Relaxed structures: Cmcm V2B3(111) on Cmcm YSi(010)

2 cells of V2B3(111) on 5 of YSi(010), with [10-1] along [10-2]; the film is strained by +4.6% and +0.4% in the plane and −0.5% along its normal. The learned potential PET-MAD placed the film on the substrate, for up to three pairs of terminations. DFT then relaxed up to 6 Å on each side of the interface, with the rest of the substrate held and the rest of the film rigid, and the same atoms of each slab alone.

The interface (60 B, 30 Si, 40 V and 30 Y atoms), relaxed in r2SCAN+rVV10:
160
Lattice="-7.6737 4.2762 0 -3.8368 -8.5524 0 0 0 38.4" pbc="T T F"
Y -8.641 -4.27 6.55
Y -4.804 -4.27 6.55
Y -8.641 0.006 6.55
Y -4.804 0.006 6.55
Y -0.968 0.006 6.55
Si -6.722 -6.41 7.152
Si -2.885 -6.41 7.152
Si -6.722 -2.134 7.152
Si -2.885 -2.134 7.152
Si -6.722 2.142 7.152
Si -4.801 -6.412 8.729
Si -8.638 -2.136 8.729
Si -4.801 -2.136 8.729
Si -0.965 -2.136 8.729
Si -4.801 2.14 8.729
Y -10.554 -4.277 9.437
Y -6.717 -4.277 9.437
Y -2.881 -4.277 9.437
Y -6.717 0 9.437
Y -2.88 0 9.437
Y -4.796 -6.414 11.731
Y -8.633 -2.138 11.731
Y -4.796 -2.138 11.731
Y -0.959 -2.138 11.731
Y -4.796 2.138 11.731
Si -10.551 -4.276 12.411
Si -6.715 -4.276 12.411
Si -2.878 -4.276 12.411
Si -6.715 0 12.411
Si -2.878 0 12.411
Si -8.633 -4.276 14.006
Si -4.796 -4.276 14.006
Si -8.633 0 14.006
Si -4.796 0 14.006
Si -0.959 0 14.006
Y -6.714 -6.414 14.687
Y -2.878 -6.414 14.687
Y -6.714 -2.138 14.687
Y -2.878 -2.138 14.687
Y -6.715 2.138 14.687
Y -8.638 -4.272 17.03
Y -4.805 -4.293 16.967
Y -8.621 -0.013 16.971
Y -4.801 0.013 16.967
Y -0.95 0.007 17.001
Si -6.717 -6.413 17.643
Si -10.543 -2.154 17.651
Si -6.718 -2.165 17.718
Si -2.873 -2.121 17.667
Si -6.734 2.181 17.72
Si -4.798 -6.47 19.165
Si -4.774 2.151 19.176
Si -8.665 -2.162 19.304
Si -4.754 -2.154 19.263
Si -1.016 -2.121 19.3
Y -2.918 -4.309 19.797
Y -6.677 0.01 19.802
Y -2.887 0.037 19.986
Y -6.717 -4.267 20.099
Y -10.578 -4.522 20.645
B -6.573 -1.925 21.906
V -4.391 -2.389 21.955
B -2.673 -4.038 22.111
V -1.546 -2.167 22.098
V -8.225 -0.353 22.115
B -6.943 1.574 22.19
B -3.148 -0.584 22.335
V -5.4 -0.009 22.308
B -5.094 -5.971 22.605
B -4.253 -4.499 22.637
B -8.882 -3.852 22.625
B -8.047 -2.384 22.763
V -10.361 -1.941 22.844
V -6.521 -4.084 22.913
B -7.468 2.924 23.187
B -3.631 0.797 23.257
B -6.572 -6.28 23.412
B -10.402 -4.145 23.416
V -1.282 0.465 23.468
V -5.127 2.587 23.509
B -4.722 -3.26 23.989
B -8.559 -1.149 24.044
V -2.469 -3.718 24.135
V -6.303 -1.601 24.098
B -1.239 -1.75 24.27
V -3.528 -1.288 24.279
B -5.072 0.383 24.35
V -7.385 0.876 24.257
B -3.278 -7.287 24.687
B -7.104 -5.162 24.72
V -4.744 -5.461 24.843
V -8.603 -3.341 24.833
B -6.21 -3.658 24.945
B -10.064 -1.516 24.937
B -1.782 -0.529 25.434
B -5.629 1.607 25.463
V -7.094 3.413 25.531
B -4.73 -7.595 25.629
B -8.568 -5.463 25.64
V -3.248 1.276 25.553
B -2.899 -4.577 26.112
B -6.728 -2.429 26.102
V -4.475 -2.913 26.179
V -8.314 -0.778 26.182
V -1.689 -2.567 26.331
V -5.531 -0.435 26.344
B -3.249 -0.932 26.415
B -7.1 1.204 26.409
B -5.279 -6.446 26.818
B -9.116 -4.308 26.818
V -6.748 -4.641 26.916
V -10.585 -2.503 26.916
B -4.378 -4.957 27.014
B -8.214 -2.819 27.014
B -3.782 0.293 27.546
B -7.619 2.431 27.546
V -1.416 -0.023 27.64
V -5.253 2.115 27.64
B -6.718 -6.776 27.74
B -10.555 -4.638 27.74
B -4.894 -3.744 28.176
B -8.731 -1.606 28.176
V -2.632 -4.227 28.26
V -6.469 -2.089 28.26
V -3.685 -1.755 28.436
V -7.522 0.383 28.436
B -1.412 -2.239 28.491
B -5.248 -0.101 28.491
B -7.266 -5.612 28.892
B -11.103 -3.474 28.892
V -4.906 -5.949 28.966
V -8.743 -3.811 28.966
B -6.37 -4.121 29.115
B -10.207 -1.983 29.115
B -1.951 -1.01 29.63
B -5.787 1.128 29.63
V -3.399 0.802 29.677
V -7.236 2.941 29.677
B -1.05 0.486 29.825
B -4.887 2.624 29.825
V -4.612 -3.439 30.294
V -8.449 -1.3 30.294
B -3.037 -5.064 30.395
B -6.874 -2.926 30.395
V -1.78 -3.031 30.47
V -5.617 -0.893 30.47
B -3.398 -1.451 30.708
B -7.235 0.687 30.708
V -6.902 -5.195 30.971
V -10.739 -3.057 30.971
B -4.562 -5.424 31.135
B -8.399 -3.286 31.135
B -5.38 -6.902 31.185
B -9.217 -4.764 31.185
V -1.482 -0.517 31.651
B -3.917 -0.122 31.675
V -5.319 1.622 31.651
B -7.754 2.016 31.675
B -3.084 1.3 31.87
B -6.921 3.438 31.87

The strained slab of Cmcm V2B3(111) alone (60 B and 40 V atoms), relaxed in r2SCAN+rVV10:
100
Lattice="-7.6737 4.2762 0 -3.8368 -8.5524 0 0 0 23.04" pbc="T T F"
B -2.673 -4.04 6.561
B -6.51 -1.902 6.561
V -4.33 -2.417 6.691
V -8.167 -0.279 6.691
B -3.174 -0.564 6.84
B -7.011 1.575 6.84
V -1.612 -2.151 6.856
V -5.449 -0.013 6.856
B -5.053 -5.99 7.291
B -4.228 -4.516 7.265
B -8.89 -3.852 7.291
B -8.065 -2.378 7.265
V -6.533 -4.09 7.454
V -10.37 -1.952 7.454
B -3.657 0.794 7.822
B -7.493 2.932 7.822
B -6.579 -6.29 7.993
B -10.415 -4.152 7.993
V -1.292 0.46 8.104
V -5.129 2.598 8.104
B -4.729 -3.288 8.618
B -8.566 -1.149 8.618
V -2.47 -3.74 8.709
V -6.306 -1.602 8.709
B -1.247 -1.748 8.929
V -3.554 -1.285 8.871
B -5.084 0.39 8.929
V -7.391 0.853 8.871
B -3.268 -7.285 9.295
B -7.105 -5.147 9.295
V -4.741 -5.454 9.463
B -6.216 -3.656 9.55
V -8.578 -3.316 9.463
B -10.053 -1.518 9.55
B -1.796 -0.524 10.056
V -3.267 1.278 10.146
B -5.633 1.614 10.056
V -7.104 3.416 10.146
B -4.733 -7.592 10.236
B -8.57 -5.454 10.236
B -2.895 -4.57 10.713
B -6.732 -2.432 10.713
V -4.479 -2.907 10.786
V -8.316 -0.769 10.786
V -1.7 -2.576 10.945
V -5.537 -0.438 10.945
B -3.259 -0.931 11.021
B -7.095 1.207 11.021
B -5.28 -6.443 11.425
B -9.117 -4.305 11.425
V -6.75 -4.638 11.522
V -10.587 -2.5 11.522
B -4.379 -4.954 11.621
B -8.216 -2.816 11.621
V -1.417 -0.02 12.247
B -3.784 0.296 12.152
V -5.254 2.118 12.247
B -7.62 2.434 12.152
B -6.72 -6.773 12.347
B -10.557 -4.635 12.347
B -4.895 -3.741 12.783
B -8.732 -1.603 12.783
V -2.633 -4.224 12.866
V -6.47 -2.086 12.866
V -3.686 -1.752 13.043
V -7.523 0.386 13.043
B -1.413 -2.236 13.097
B -5.25 -0.098 13.097
B -7.268 -5.609 13.498
B -11.105 -3.471 13.498
V -4.907 -5.946 13.573
V -8.744 -3.808 13.573
B -6.372 -4.118 13.722
B -10.209 -1.98 13.722
B -1.952 -1.007 14.237
B -5.789 1.131 14.237
V -3.401 0.805 14.284
V -7.238 2.944 14.284
B -1.052 0.489 14.432
B -4.889 2.627 14.432
V -4.614 -3.436 14.901
V -8.451 -1.298 14.901
B -3.038 -5.061 15.002
B -6.875 -2.923 15.002
V -1.782 -3.028 15.076
V -5.619 -0.89 15.076
B -3.4 -1.448 15.315
B -7.236 0.69 15.315
V -6.904 -5.192 15.578
V -10.74 -3.054 15.578
B -4.563 -5.421 15.742
B -8.4 -3.283 15.742
B -5.381 -6.899 15.792
B -9.218 -4.761 15.792
V -1.483 -0.514 16.258
B -3.918 -0.119 16.282
V -5.32 1.625 16.258
B -7.755 2.019 16.282
B -3.086 1.302 16.477
B -6.922 3.441 16.477

The interface (60 B, 30 Si, 40 V and 30 Y atoms), relaxed in r2SCAN+rVV10:
160
Lattice="-7.6737 4.2762 0 -3.8368 -8.5524 0 0 0 38.4" pbc="T T F"
Y -8.641 -4.27 6.647
Y -4.804 -4.27 6.647
Y -8.641 0.006 6.647
Y -4.804 0.006 6.647
Y -0.968 0.006 6.647
Si -6.722 -6.41 7.248
Si -2.885 -6.41 7.248
Si -6.722 -2.134 7.248
Si -2.885 -2.134 7.248
Si -6.722 2.142 7.248
Si -4.801 -6.412 8.825
Si -8.638 -2.136 8.825
Si -4.801 -2.136 8.825
Si -0.965 -2.136 8.825
Si -4.801 2.14 8.825
Y -10.554 -4.277 9.533
Y -6.717 -4.277 9.533
Y -2.881 -4.277 9.533
Y -6.717 0 9.533
Y -2.88 0 9.533
Y -4.796 -6.414 11.828
Y -8.633 -2.138 11.828
Y -4.796 -2.138 11.828
Y -0.959 -2.138 11.828
Y -4.796 2.138 11.828
Si -10.551 -4.276 12.508
Si -6.715 -4.276 12.508
Si -2.878 -4.276 12.508
Si -6.715 0 12.508
Si -2.878 0 12.508
Si -8.633 -4.276 14.103
Si -4.796 -4.276 14.103
Si -8.633 0 14.103
Si -4.796 0 14.103
Si -0.959 0 14.103
Y -6.714 -6.414 14.783
Y -2.878 -6.414 14.783
Y -6.714 -2.138 14.783
Y -2.878 -2.138 14.783
Y -6.715 2.138 14.783
Y -4.788 -0.007 17.047
Y -8.656 -4.257 17.109
Y -4.786 -4.271 17.08
Y -8.658 -0.008 17.093
Y -0.929 0.001 17.092
Si -6.701 -6.393 17.704
Si -2.891 -6.408 17.776
Si -6.722 -2.155 17.773
Si -2.874 -2.145 17.796
Si -6.702 2.146 17.769
Si -4.802 -6.401 19.265
Si -4.757 2.132 19.268
Si -8.731 -2.158 19.388
Si -4.819 -2.116 19.356
Si -8.563 2.151 19.369
Y -6.764 -0.018 19.908
Y -2.769 0.009 19.922
Y -6.761 -4.272 20.149
Y -2.933 -4.231 20.201
Y -10.471 -4.324 20.555
B -2.95 -1.879 21.988
B -5.896 1.712 22.141
V -8.33 2.06 22.111
B -6.704 0.269 22.22
B -2.058 -0.466 22.268
V -4.459 -0.086 22.276
B -4.008 -5.805 22.53
B -7.829 -3.736 22.572
V -9.448 -2.053 22.649
B -8.304 -0.13 22.724
V -5.593 -4.16 22.834
B -4.422 -2.246 22.83
V -6.66 -1.77 22.9
V -2.858 -3.898 22.974
B -6.475 2.971 23.142
B -2.622 0.838 23.171
B -9.395 -4.113 23.334
V -4.127 -8.075 23.439
B -5.535 -6.251 23.359
V -7.958 -5.952 23.415
B -4.936 -1.041 24.112
B -8.768 1.1 24.055
V -2.586 -1.361 24.199
V -6.439 0.82 24.231
B -7.879 2.597 24.226
B -4.026 0.459 24.282
B -9.92 -2.935 24.618
B -6.074 -5.105 24.675
V -7.664 -3.406 24.741
V -3.789 -5.548 24.762
V -4.864 -3.078 24.927
V -8.689 -0.939 24.894
B -2.568 -3.55 25.034
B -6.426 -1.416 25.017
B -0.779 -0.513 25.384
B -4.619 1.634 25.4
V -6.092 -7.258 25.488
V -9.936 -5.117 25.466
B -3.718 -7.582 25.575
B -7.563 -5.443 25.576
B -3.104 -2.331 26.181
B -6.955 -0.192 26.171
V -4.572 -0.508 26.269
V -8.405 1.625 26.259
B -2.211 -0.851 26.356
B -6.053 1.289 26.363
B -4.23 -6.361 26.756
V -5.812 -4.71 26.841
B -8.074 -4.22 26.751
V -9.646 -2.576 26.822
V -3.025 -4.365 27.015
V -6.862 -2.227 27.015
B -4.6 -2.716 27.087
B -8.437 -0.578 27.087
B -2.778 0.312 27.486
B -6.615 2.45 27.486
V -0.415 -0.019 27.574
V -4.252 2.12 27.574
B -5.713 -6.755 27.68
B -9.55 -4.617 27.68
B -5.11 -1.5 28.25
B -8.947 0.638 28.25
V -2.751 -1.824 28.347
V -6.588 0.314 28.347
B -4.212 -0.025 28.441
B -8.049 2.113 28.441
B -6.237 -5.538 28.837
B -10.074 -3.399 28.837
V -3.963 -6.006 28.928
V -7.8 -3.868 28.928
V -5.023 -3.548 29.076
V -8.86 -1.41 29.076
B -2.749 -4.004 29.178
B -6.586 -1.866 29.178
B -0.96 -0.995 29.572
V -2.403 0.812 29.614
B -4.797 1.143 29.572
V -6.24 2.95 29.614
B -3.889 -8.049 29.762
B -7.725 -5.91 29.762
V -4.696 -0.998 30.397
V -8.533 1.14 30.397
B -3.28 -2.837 30.457
B -7.117 -0.699 30.457
B -2.364 -1.376 30.678
B -6.201 0.762 30.678
V -5.964 -5.205 30.95
V -9.801 -3.067 30.95
B -4.396 -6.846 31.063
V -3.162 -4.89 31.079
B -8.233 -4.708 31.063
V -6.999 -2.752 31.079
B -4.807 -3.274 31.225
B -8.644 -1.136 31.225
V -0.501 -0.501 31.585
B -2.932 -0.094 31.626
V -4.338 1.637 31.585
B -6.769 2.044 31.626
B -5.926 -7.23 31.8
B -9.763 -5.092 31.8

The strained slab of Cmcm V2B3(111) alone (60 B and 40 V atoms), relaxed in r2SCAN+rVV10:
100
Lattice="-7.6737 4.2762 0 -3.8368 -8.5524 0 0 0 23.04" pbc="T T F"
B -2.891 -1.856 6.625
B -6.728 0.282 6.625
B -2.048 -0.444 6.781
V -4.451 -0.04 6.842
B -5.885 1.694 6.781
V -8.288 2.098 6.842
B -3.998 -5.807 7.221
B -7.835 -3.669 7.221
B -4.424 -2.251 7.332
B -8.261 -0.113 7.332
V -5.65 -4.187 7.357
V -9.487 -2.049 7.357
V -2.838 -3.885 7.484
V -6.674 -1.747 7.484
B -2.603 0.848 7.718
B -6.44 2.986 7.718
V -4.112 -8.082 8.018
B -5.537 -6.245 7.96
V -7.949 -5.944 8.018
B -9.374 -4.107 7.96
B -4.931 -1.041 8.665
B -8.768 1.097 8.665
V -2.58 -1.356 8.818
V -6.417 0.782 8.818
B -4.017 0.457 8.855
B -7.853 2.595 8.855
B -6.07 -5.078 9.258
B -9.907 -2.939 9.258
V -3.8 -5.53 9.369
V -7.637 -3.391 9.369
V -4.856 -3.068 9.501
V -8.693 -0.93 9.501
B -2.579 -3.547 9.61
B -6.416 -1.409 9.61
B -0.772 -0.502 9.987
B -4.609 1.636 9.987
V -6.084 -7.249 10.078
V -9.921 -5.111 10.078
B -3.713 -7.576 10.179
B -7.55 -5.438 10.179
B -3.105 -2.328 10.767
B -6.942 -0.19 10.767
V -4.573 -0.508 10.852
V -8.409 1.63 10.852
B -2.208 -0.847 10.951
B -6.045 1.291 10.951
B -4.225 -6.36 11.359
V -5.802 -4.705 11.438
B -8.062 -4.221 11.359
V -9.638 -2.567 11.438
V -3.017 -4.362 11.612
V -6.854 -2.224 11.612
B -4.592 -2.713 11.684
B -8.429 -0.575 11.684
B -2.77 0.315 12.084
B -6.607 2.453 12.084
V -0.407 -0.016 12.172
V -4.244 2.122 12.172
B -5.705 -6.752 12.277
B -9.542 -4.614 12.277
B -5.102 -1.498 12.847
B -8.939 0.64 12.847
V -2.743 -1.822 12.944
V -6.58 0.316 12.944
B -4.204 -0.023 13.038
B -8.041 2.115 13.038
B -6.229 -5.535 13.435
B -10.066 -3.397 13.435
V -3.955 -6.004 13.525
V -7.792 -3.866 13.525
V -5.015 -3.546 13.674
V -8.852 -1.408 13.674
B -2.741 -4.002 13.775
B -6.578 -1.864 13.775
B -0.952 -0.993 14.169
V -2.395 0.815 14.212
B -4.789 1.145 14.169
V -6.232 2.953 14.212
B -3.881 -8.046 14.36
B -7.717 -5.908 14.36
V -4.688 -0.995 14.994
V -8.525 1.143 14.994
B -3.272 -2.835 15.054
B -7.109 -0.697 15.054
B -2.356 -1.373 15.275
B -6.193 0.765 15.275
V -5.957 -5.202 15.548
V -9.793 -3.064 15.548
B -4.388 -6.843 15.66
V -3.154 -4.887 15.676
B -8.225 -4.705 15.66
V -6.991 -2.749 15.676
B -4.8 -3.272 15.822
B -8.636 -1.134 15.822
V -0.493 -0.499 16.183
B -2.924 -0.092 16.224
V -4.33 1.639 16.183
B -6.761 2.046 16.224
B -5.918 -7.228 16.397
B -9.755 -5.09 16.397

The interface (60 B, 30 Si, 40 V and 30 Y atoms), relaxed in r2SCAN+rVV10:
160
Lattice="-7.6737 4.2762 0 -3.8368 -8.5524 0 0 0 38.4" pbc="T T F"
Y -8.641 -4.27 6.634
Y -4.804 -4.27 6.634
Y -8.641 0.006 6.634
Y -4.804 0.006 6.634
Y -0.968 0.006 6.634
Si -6.722 -6.41 7.236
Si -2.885 -6.41 7.236
Si -6.722 -2.134 7.236
Si -2.885 -2.134 7.236
Si -6.722 2.142 7.236
Si -4.801 -6.412 8.813
Si -8.638 -2.136 8.813
Si -4.801 -2.136 8.813
Si -0.965 -2.136 8.813
Si -4.801 2.14 8.813
Y -10.554 -4.277 9.521
Y -6.717 -4.277 9.521
Y -2.881 -4.277 9.521
Y -6.717 0 9.521
Y -2.88 0 9.521
Y -4.796 -6.414 11.815
Y -8.633 -2.138 11.815
Y -4.796 -2.138 11.815
Y -0.959 -2.138 11.815
Y -4.796 2.138 11.815
Si -10.551 -4.276 12.495
Si -6.715 -4.276 12.495
Si -2.878 -4.276 12.495
Si -6.715 0 12.495
Si -2.878 0 12.495
Si -8.633 -4.276 14.091
Si -4.796 -4.276 14.091
Si -8.633 0 14.091
Si -4.796 0 14.091
Si -0.959 0 14.091
Y -6.714 -6.414 14.771
Y -2.878 -6.414 14.771
Y -6.714 -2.138 14.771
Y -2.878 -2.138 14.771
Y -6.715 2.138 14.771
Y -4.834 0.01 17.049
Y -0.942 0.038 17.037
Y -4.784 -4.264 17.068
Y -8.635 -4.244 17.09
Y -8.599 0.003 17.088
Si -6.724 -6.334 17.746
Si -2.863 -2.155 17.722
Si -2.855 -6.364 17.759
Si -6.703 -2.164 17.763
Si -6.729 2.182 17.793
Si -4.787 -6.337 19.269
Si -4.763 -2.237 19.267
Si -8.595 -2.141 19.308
Si -4.84 2.185 19.32
Si -0.946 -2.092 19.425
Y -2.932 0.055 19.725
Y -10.545 -4.178 20.041
Y -6.599 -0.086 20.086
Y -2.844 -4.298 20.252
Y -6.744 -4.383 20.543
B -7.575 2.035 21.755
B -3.774 -0.046 21.982
B -2.895 1.388 22.034
V -5.205 1.811 22.002
V -1.41 -0.481 22.082
B -6.741 3.43 22.22
B -6.18 -1.876 22.509
B -1.411 -2.568 22.633
B -5.324 -0.396 22.602
B -2.247 -4.024 22.662
V -3.779 -2.128 22.707
V -7.61 -0.015 22.812
B -7.207 -5.789 22.97
B -11.079 -3.711 23.019
V -5.007 -6.421 23.212
B -3.806 -4.401 23.31
V -8.855 -4.273 23.287
B -7.642 -2.256 23.345
V -6.038 -3.869 23.477
V -9.865 -1.764 23.458
B -1.936 -1.39 23.915
B -5.777 0.769 23.904
V -3.424 0.457 24.038
B -1.039 0.116 24.115
B -4.865 2.258 24.103
V -7.264 2.553 24.063
B -4.29 -3.184 24.613
B -8.133 -1.06 24.652
V -1.964 -3.499 24.771
B -3.41 -1.693 24.832
V -5.792 -1.36 24.75
B -7.236 0.436 24.86
B -5.414 -7.204 25.236
B -9.254 -5.077 25.248
V -6.977 -5.564 25.298
V -10.83 -3.423 25.317
V -4.193 -5.213 25.469
V -8.034 -3.071 25.486
B -5.762 -3.558 25.572
B -9.607 -1.426 25.579
B -3.953 -0.535 26.005
B -7.785 1.601 26.023
V -1.591 -0.867 26.099
V -5.422 1.27 26.099
B -3.054 0.946 26.2
B -6.888 3.081 26.201
B -2.46 -4.478 26.735
B -6.292 -2.339 26.731
V -3.934 -2.657 26.836
V -7.771 -0.519 26.836
B -1.568 -2.993 26.933
B -5.405 -0.855 26.933
B -7.417 -6.381 27.332
B -11.254 -4.243 27.332
V -5.147 -6.868 27.404
V -8.984 -4.73 27.404
V -6.201 -4.387 27.582
V -10.038 -2.249 27.582
B -3.938 -4.869 27.657
B -7.775 -2.731 27.657
B -2.114 -1.841 28.1
B -5.951 0.297 28.1
V -3.583 -0.029 28.186
V -7.42 2.109 28.186
B -1.209 -0.365 28.282
B -5.045 1.773 28.282
B -4.458 -3.642 28.811
B -8.294 -1.504 28.811
V -2.095 -3.972 28.892
V -5.931 -1.834 28.892
B -3.565 -2.152 29.043
B -7.402 -0.014 29.043
B -1.757 0.851 29.415
B -5.594 2.989 29.415
V -7.124 -6.017 29.468
V -10.96 -3.879 29.468
V -4.372 -5.703 29.643
V -8.209 -3.565 29.643
B -5.935 -4.012 29.744
B -9.772 -1.874 29.744
V -1.708 -1.354 30.232
V -5.545 0.784 30.232
B -4.098 -1.027 30.333
B -7.935 1.111 30.333
B -3.2 0.458 30.505
B -7.037 2.596 30.505
V -4.104 -3.209 30.897
V -7.941 -1.071 30.897
B -2.607 -4.919 31.081
B -1.779 -3.444 31.064
B -6.443 -2.78 31.081
B -5.616 -1.306 31.064
V -5.234 -7.289 31.474
V -9.07 -5.151 31.474
B -3.67 1.805 31.495
B -7.507 3.943 31.495
V -6.35 -4.884 31.648
V -10.187 -2.746 31.648
B -4.146 -5.387 31.796
B -7.983 -3.248 31.796

The strained slab of Cmcm V2B3(111) alone (60 B and 40 V atoms), relaxed in r2SCAN+rVV10:
100
Lattice="-7.6737 4.2762 0 -3.8368 -8.5524 0 0 0 23.04" pbc="T T F"
B -3.725 -0.008 6.546
B -7.562 2.13 6.546
B -2.899 1.409 6.73
B -6.736 3.547 6.731
V -1.446 -0.351 6.777
V -5.282 1.787 6.777
B -1.439 -2.516 7.179
B -5.276 -0.377 7.179
B -2.265 -3.978 7.283
B -6.102 -1.841 7.283
V -3.729 -2.083 7.437
V -7.566 0.056 7.437
B -7.231 -5.809 7.679
B -11.068 -3.671 7.679
V -5.019 -6.391 7.951
B -3.783 -4.356 8.004
V -8.855 -4.253 7.951
B -7.62 -2.218 8.004
V -6.041 -3.848 8.122
V -9.877 -1.71 8.122
B -1.924 -1.357 8.587
B -5.761 0.781 8.587
V -3.4 0.472 8.742
V -7.237 2.611 8.742
B -1.027 0.148 8.797
B -4.864 2.286 8.797
B -4.287 -3.156 9.293
B -8.124 -1.018 9.293
V -1.933 -3.466 9.452
B -3.389 -1.667 9.53
V -5.769 -1.328 9.452
B -7.226 0.471 9.53
B -5.408 -7.183 9.936
B -9.245 -5.045 9.936
V -6.976 -5.525 9.994
V -10.812 -3.387 9.994
V -4.187 -5.184 10.156
V -8.024 -3.046 10.156
B -5.75 -3.527 10.254
B -9.587 -1.389 10.254
B -3.939 -0.506 10.697
B -7.776 1.632 10.697
V -1.578 -0.838 10.778
V -5.415 1.3 10.778
B -3.043 0.976 10.883
B -6.88 3.114 10.883
B -2.444 -4.448 11.413
B -6.281 -2.31 11.413
V -3.922 -2.627 11.518
V -7.759 -0.489 11.518
B -1.555 -2.963 11.615
B -5.392 -0.824 11.615
B -7.405 -6.351 12.014
B -11.241 -4.213 12.014
V -5.135 -6.838 12.086
V -8.971 -4.699 12.086
B -3.926 -4.839 12.34
V -6.189 -4.356 12.265
B -7.763 -2.701 12.34
V -10.026 -2.218 12.265
B -2.102 -1.811 12.782
B -5.939 0.327 12.782
V -3.571 0.001 12.868
V -7.408 2.139 12.868
B -1.196 -0.335 12.964
B -5.033 1.803 12.964
B -4.445 -3.612 13.494
B -8.282 -1.474 13.494
V -2.082 -3.942 13.574
V -5.919 -1.804 13.574
B -3.553 -2.122 13.725
B -7.39 0.016 13.725
B -1.745 0.881 14.097
B -5.582 3.019 14.097
V -7.111 -5.987 14.15
V -10.948 -3.849 14.15
V -4.36 -5.673 14.325
V -8.196 -3.535 14.325
B -5.923 -3.982 14.427
B -9.759 -1.844 14.427
V -1.696 -1.324 14.914
V -5.533 0.814 14.914
B -4.086 -0.997 15.015
B -7.923 1.142 15.015
B -3.188 0.488 15.187
B -7.024 2.626 15.187
V -4.092 -3.179 15.579
V -7.929 -1.041 15.579
B -1.766 -3.414 15.747
B -5.603 -1.276 15.747
B -2.594 -4.888 15.764
B -6.431 -2.75 15.764
V -5.221 -7.258 16.156
V -9.058 -5.12 16.156
B -3.658 1.835 16.177
B -7.495 3.973 16.177
V -6.337 -4.854 16.33
V -10.174 -2.715 16.33
B -4.133 -5.356 16.478
B -7.97 -3.218 16.478
